Relaxed point defects in Ti2ZrO6 (P42/mnm)

Each is one defect in a periodic cell, named by the atoms that it adds and removes. Nearby atoms may have rearranged, and its site needn't be the most stable one. Unless it was free, the lattice is the bulk crystal's, which may come from another functional.

One Zr vacancy (O60Ti20Zr9), relaxed in r2SCAN:
89
Lattice="4.6857 0 9.1724 -9.3714 -4.6857 0 23.4285 0 0" pbc="T T T"
O 6.185 -3.251 0.009
O 12.582 -1.48 0.007
Zr 14.26 -0.183 0.029
O 15.61 -3.469 0.105
O 0.897 -0.085 0.147
Ti -2.267 -2.262 1.409
O 1.091 -0.708 1.397
O 3.79 -3.781 1.536
Ti 2.462 -2.417 1.505
Ti 11.676 -2.372 1.457
O -5.554 -3.761 1.616
O -0.946 -3.76 1.606
O 8.428 -3.788 1.59
Ti 7.017 -2.424 1.565
Ti 16.469 -2.442 1.617
O 5.67 -0.938 1.592
O 10.31 -0.918 1.625
O 19.693 -0.936 1.603
O 14.995 -0.994 1.7
O 13.02 -3.631 1.786
Ti 13.973 -4.577 2.916
O 1.408 -3.191 2.903
O -1.331 -1.419 2.936
O 3.299 -1.408 2.915
Ti 9.39 -4.626 3.032
O -3.268 -3.3 2.98
O 6.101 -3.255 2.961
O 10.7 -3.262 2.987
O 15.484 -3.279 3.006
O 7.98 -1.421 2.988
O 17.36 -1.438 2.959
O 12.606 -1.334 3.012
Ti 4.825 -0.013 2.997
Ti 9.308 -0.032 3.03
Ti 13.944 -0.026 3.081
Zr -2.279 -2.362 4.507
Zr 2.354 -2.29 4.538
O 8.477 -3.854 4.587
O -0.849 -3.827 4.571
O 3.817 -3.771 4.579
O 13.165 -3.83 4.564
O 17.83 -3.77 4.554
Zr 11.704 -2.359 4.598
Zr 6.993 -2.322 4.648
Zr 16.371 -2.203 4.601
O 0.885 -0.853 4.59
O 5.534 -0.858 4.571
O 10.244 -0.876 4.57
O 19.642 -0.897 4.565
O 14.916 -0.808 4.592
Ti 14.161 -4.643 6.031
Ti -4.858 -4.512 5.997
Ti 18.842 -0.052 6.049
Ti 0.158 -4.634 6.088
O 1.425 -3.281 6.147
Ti 4.678 -4.665 6.167
O -3.251 -3.396 6.192
O 10.768 -3.324 6.196
O 15.425 -3.259 6.161
O 22.012 -1.472 6.207
O 3.376 -1.387 6.201
O 12.654 -1.416 6.188
O 17.33 -1.37 6.205
O 6.077 -3.215 6.276
O 7.923 -1.42 6.263
O 17.761 -3.694 7.436
O -0.886 -3.763 7.538
Ti 21.156 -2.427 7.529
O 19.679 -1.056 7.51
O 10.348 -0.946 7.529
O 14.976 -0.901 7.521
O 24.385 -0.938 7.528
O 8.528 -3.841 7.612
O 13.108 -3.772 7.555
O 3.731 -3.745 7.56
Ti 7.308 -2.552 7.666
Ti 16.516 -2.422 7.665
Ti 11.813 -2.347 7.681
Ti 2.451 -2.249 7.699
O 1.478 -3.191 9.149
O 6.162 -3.169 9.135
O 7.989 -1.515 9.132
Zr 23.391 -0.092 9.126
Zr 9.414 -0.01 9.129
Zr 4.736 -4.675 9.167
O 15.487 -3.22 9.17
O 3.235 -1.482 9.152
O 12.609 -1.483 9.155
O 21.825 -1.523 9.16
